Relaxed crystal structures

SO2 (Aea2), relaxed in r2SCAN+rVV10:
{"group": "Aea2", "cell": {"a": 5.861, "b": 5.792, "c": 5.995}, "sites": [["S", "4a", 0, 0, 0], ["O", "8b", 0.1438, 0.1538, 0.127]]}

B3PS2 (R3m), relaxed in r2SCAN+rVV10:
{"group": "R3m", "cell": {"a": 3.11, "c": 28.006}, "sites": [["S", "3a", 0, 0, 0], ["B", "3a", 0, 0, 0.3625], ["P", "3a", 0, 0, 0.4315], ["B", "3a", 0, 0, 0.7884], ["B", "3a", 0, 0, 0.8497], ["S", "3a", 0, 0, 0.2129]]}

SiB2CS2 (R3m), relaxed in r2SCAN+rVV10:
{"group": "R3m", "cell": {"a": 3.063, "c": 28.155}, "sites": [["S", "3a", 0, 0, 0], ["B", "3a", 0, 0, 0.3642], ["C", "3a", 0, 0, 0.4205], ["Si", "3a", 0, 0, 0.7769], ["B", "3a", 0, 0, 0.8488], ["S", "3a", 0, 0, 0.2116]]}

SiB2CS2 (R3m), relaxed in r2SCAN+rVV10:
{"group": "R3m", "cell": {"a": 3.062, "c": 56.109}, "sites": [["S", "3a", 0, 0, 0], ["B", "3a", 0, 0, 0.6821], ["C", "3a", 0, 0, 0.7104], ["Si", "3a", 0, 0, 0.3886], ["C", "3a", 0, 0, 0.4221], ["Si", "3a", 0, 0, 0.1001], ["B", "3a", 0, 0, 0.1362], ["S", "3a", 0, 0, 0.8176], ["S", "3a", 0, 0, 0.2123], ["B", "3a", 0, 0, 0.8938], ["B", "3a", 0, 0, 0.9241], ["S", "3a", 0, 0, 0.6056]]}

SiB2CS2 (P3m1), relaxed in r2SCAN+rVV10:
{"group": "P3m1", "cell": {"a": 3.062, "c": 28.022}, "sites": [["S", "1a", 0, 0, 0], ["B", "1b", "1/3", "2/3", 0.031], ["C", "1b", "1/3", "2/3", 0.0876], ["Si", "1c", "2/3", "1/3", 0.1106], ["C", "1c", "2/3", "1/3", 0.1777], ["Si", "1a", 0, 0, 0.2003], ["C", "1a", 0, 0, 0.2674], ["Si", "1b", "1/3", "2/3", 0.2902], ["B", "1b", "1/3", "2/3", 0.3624], ["S", "1c", "2/3", "1/3", 0.3921], ["S", "1b", "1/3", "2/3", 0.5149], ["B", "1c", "2/3", "1/3", 0.5446], ["B", "1c", "2/3", "1/3", 0.6052], ["S", "1a", 0, 0, 0.6349], ["S", "1c", "2/3", "1/3", 0.7577], ["B", "1a", 0, 0, 0.7874], ["B", "1a", 0, 0, 0.848], ["S", "1b", "1/3", "2/3", 0.8777]]}

SiB2CS2 (R-3m), relaxed in r2SCAN+rVV10:
{"group": "R-3m", "cell": {"a": 3.063, "c": 56.45}, "sites": [["Si", "6c", 0, 0, 0.0211], ["C", "6c", 0, 0, 0.3007], ["B", "6c", 0, 0, 0.2725], ["S", "6c", 0, 0, 0.4095], ["S", "6c", 0, 0, 0.1964], ["B", "6c", 0, 0, 0.485]]}
